Relaxed crystal structures

Na2LiAlH6 (Fm-3m), relaxed in r2SCAN:
{"group": "Fm-3m", "cell": {"a": 7.29}, "sites": [["Na", "8c", 0.25, 0.25, 0.25], ["Li", "4b", 0.5, 0.5, 0.5], ["Al", "4a", 0, 0, 0], ["H", "24e", 0.2383, 0, 0]]}

Na3AlH6 (P21/c), relaxed in r2SCAN:
{"group": "P2_1/n", "cell": {"a": 5.315, "b": 5.503, "c": 7.635, "beta": 89.87}, "sites": [["Al", "2a", 0, 0, 0], ["Na", "2d", 0, 0, 0.5], ["Na", "4e", 0.9897, 0.4514, 0.2513], ["H", "4e", 0.099, 0.0432, 0.217], ["H", "4e", 0.2292, 0.3303, 0.5458], ["H", "4e", 0.1614, 0.2676, 0.94]]}

NaLi2AlH6 (R3), relaxed in r2SCAN:
{"group": "R3", "cell": {"a": 4.942, "c": 13.184}, "sites": [["Al", "3a", 0, 0, 0], ["Li", "3a", 0, 0, 0.484], ["Na", "3a", 0, 0, 0.2281], ["Li", "3a", 0, 0, 0.6933], ["H", "9b", 0.2664, 0.3072, 0.0778], ["H", "9b", 0.763, 0.6729, 0.9269]]}

NaLiSiH6 (P-31c), relaxed in r2SCAN:
{"group": "P-31c", "cell": {"a": 4.659, "c": 9.301}, "sites": [["Na", "2b", 0, 0, 0], ["Li", "2c", "1/3", "2/3", 0.25], ["Si", "2d", "2/3", "1/3", 0.25], ["H", "12i", 0.3929, 0.0481, 0.1512]]}

Na2SiH6 (P-3m1), relaxed in r2SCAN:
{"group": "P-3m1", "cell": {"a": 4.888, "c": 4.09}, "sites": [["Si", "1a", 0, 0, 0], ["Na", "2d", "1/3", "2/3", 0.7327], ["H", "6i", 0.1554, 0.8446, 0.2227]]}

Na2Li3Si2H13 (P-1), relaxed in r2SCAN:
{"group": "P-1", "cell": {"a": 4.844, "b": 4.688, "c": 8.898, "alpha": 76.98, "beta": 72.56, "gamma": 88.12}, "sites": [["H", "1a", 0, 0, 0], ["Li", "1b", 0, 0, 0.5], ["Na", "1c", 0, 0.5, 0], ["Na", "1d", 0.5, 0, 0], ["Li", "2i", -0.1792, 0.8898, 0.2643], ["Si", "2i", 0.3321, 0.4057, 0.2817], ["H", "2i", 0.6252, 0.5788, 0.2507], ["H", "2i", 1.0361, 0.2171, 0.3011], ["H", "2i", 0.3221, 0.2428, 0.4611], ["H", "2i", 0.3347, 0.5442, 0.1048], ["H", "2i", 0.5224, 0.1466, 0.2179], ["H", "2i", 0.1403, 0.6626, 0.3436]]}

Na2LiSiH7 (C2/m), relaxed in r2SCAN:
{"group": "C2/m", "cell": {"a": 6.959, "b": 6.936, "c": 4.504, "beta": 95.18}, "sites": [["H", "2a", 0, 0, 0], ["Li", "2c", 0, 0, 0.5], ["Na", "4e", 0.25, 0.25, 0], ["Si", "2d", 0, 0.5, 0.5], ["H", "4h", 0, 0.2676, 0.5], ["H", "4i", 0.5921, 0, 0.8249], ["H", "4i", 0.712, 0, 0.3805]]}

Na2Li3Si2H13 (P321), relaxed in r2SCAN:
{"group": "P321", "cell": {"a": 5.243, "c": 8.423}, "sites": [["H", "1a", 0, 0, 0], ["Li", "3e", 0.3127, 0, 0], ["Si", "2d", "1/3", "2/3", 0.2664], ["Na", "2d", "2/3", "1/3", 0.3754], ["H", "6g", 0.0502, 0.5843, 0.1504], ["H", "6g", 0.6151, 0.7562, 0.3688]]}
